Relaxed point defects in La2ZnO4 (Pnma)

Each is one defect in a periodic cell, named by the atoms that it adds and removes. Nearby atoms may have rearranged, and its site needn't be the most stable one. Unless it was free, the lattice is the bulk crystal's, which may come from another functional.

One interstitial Br atom (BrLa24O48Zn12, net moment 1 μB), relaxed in r2SCAN with the lattice free:
85
Lattice="-0.0019 -0.0316 11.1281 11.3784 0.0298 -0.0017 11.4068 11.5648 11.0946" pbc="T T T"
O 5.955 1.014 1.133
La 1.172 0.897 2.242
O 9.59 1.173 2.237
La 6.958 0.958 3.276
O 5.388 2.869 3.563
Zn 3.646 2.842 4.278
O 11.662 1.016 4.412
La 10.08 2.878 4.616
O 8.554 1.002 5.156
O 8.578 4.836 5.176
O 2.877 2.883 5.96
La 1.335 0.939 6.616
La 12.713 4.841 6.625
O 11.198 2.902 6.715
O 11.225 6.781 6.705
Zn 7.803 0.948 6.833
Zn 7.838 4.858 6.858
O 6.072 0.946 7.546
O 6.091 4.824 7.54
La 4.583 2.896 7.755
La 15.995 6.785 7.768
O 3.207 0.956 8.275
O 14.604 4.855 8.275
O 8.889 0.955 8.387
O 8.896 4.857 8.432
O 8.907 8.69 8.448
La 10.25 2.899 8.864
La 10.321 6.761 8.932
O 11.84 4.877 8.98
O 11.791 0.964 9.081
O 11.803 8.695 9.15
Zn 13.559 8.714 9.826
Zn 2.134 0.955 9.856
Zn 13.518 4.881 9.861
O 16.952 6.819 9.949
La 6.968 0.946 10.016
O 5.466 2.907 9.952
La 7.007 4.825 10.081
La 18.47 8.726 10.134
O 8.382 2.867 10.577
O 8.605 6.742 10.743
O 19.966 10.695 10.71
O 2.885 0.929 11.547
O 14.307 4.947 11.541
O 14.303 8.723 11.513
Br 11.362 3.242 11.683
La 4.431 2.893 12.14
La 15.874 6.816 12.121
La 15.853 10.638 12.13
Zn 8.948 2.602 12.296
O 5.91 4.821 12.306
O 17.323 8.717 12.308
Zn 9.354 6.718 12.433
Zn 20.686 10.918 12.433
O 11.108 10.547 13.043
O 11.118 6.738 13.131
La 12.549 8.712 13.283
La 12.788 5.031 13.523
O 13.905 2.904 13.846
O 13.966 10.647 13.813
O 14.058 6.912 13.877
O 8.321 3.117 13.975
O 8.268 6.734 14
O 19.638 10.458 14.002
La 6.828 4.849 14.524
La 18.256 8.702 14.535
O 16.783 10.7 14.681
O 16.78 6.771 14.776
Zn 15.048 10.652 15.391
O 11.57 4.749 15.498
Zn 15.074 6.84 15.493
O 11.619 8.68 15.485
La 21.521 10.634 15.599
La 10.12 6.743 15.654
O 8.635 8.66 16.299
O 14.234 6.729 17.11
O 14.272 10.584 17.061
La 12.695 8.672 17.699
O 11.233 10.588 17.824
Zn 19.257 8.68 17.979
O 17.477 8.665 18.582
La 15.993 10.576 18.855
O 14.586 8.675 19.36
La 21.694 10.624 20.05
O 16.922 10.559 21.058
